Monoclinic TaV5O12 from first principles

This crystal was built from TaTi5O12 (C2/m; itself a constructed crystal) by replacing Ti by V.

Method
We optimised the atoms and lattice with plane-wave r2SCAN in VASP, keeping the symmetry. For comparison we relaxed it with PBEsol (VASP) and the machine-learned potential PET-OMat-S.

Computing times, on virtual CPUs of a shared Intel Xeon server
Method | k-points | One run
r2SCAN (VASP) | 6×6×5 | 6.7 min on 16 CPUs
PBEsol (VASP) | 6×6×5 | 3.3 min on 16 CPUs
PET-OMat-S | n/a | under 1 s on 1 CPU
One run is the wall time to compute the 18-atom cell from scratch, at fixed geometry with those k-points, plus any analysis of its bands, orbitals and charges, which differs between methods.

r2SCAN often misses the gap of magnetic compounds like this one. The density of states is a broadened average over interpolated bands, and can be 20% or more from the value at the Fermi level itself. The spins were started parallel, and another order may lie lower.

Structure
{"space_group": "C2/m (No. 12)", "abc_angstrom": [8.684, 6.51, 7.106], "angles": [90, 114.02, 90], "sites": [["O", "4g", 0, 0.2986, 0], ["O", "4i", 0.1019, 0, 0.2953], ["O", "4i", 0.2307, 0, 0.0322], ["O", "4i", 0.5656, 0, 0.3633], ["O", "8j", 0.3309, 0.2987, 0.3303], ["V", "2a", 0, 0, 0], ["V", "4i", 0.3412, 0, 0.3316], ["V", "4i", 0.6571, 0, 0.1534], ["Ta", "2c", 0, 0, 0.5]]}

Properties
Property | r2SCAN | PBEsol | PET-OMat-S
Formation energy (eV/atom) | −2.771 | −2.551 | n/a
Spin moment per atom (μB) | 0.33 | 0.33 | n/a
Volume per atom (Å³) | 10.19 | 10.05 | 10.64
Bulk modulus (GPa) | n/a | n/a | 224
Density of states within 0.4 eV of E_F (states/eV per atom) | 0.35 | 0.49 | n/a

It has no band gap in r2SCAN, and the states at the Fermi level are mainly V d.

Stability
At 0 K, PET-OMat-S finds a vibration that is very soft or unstable.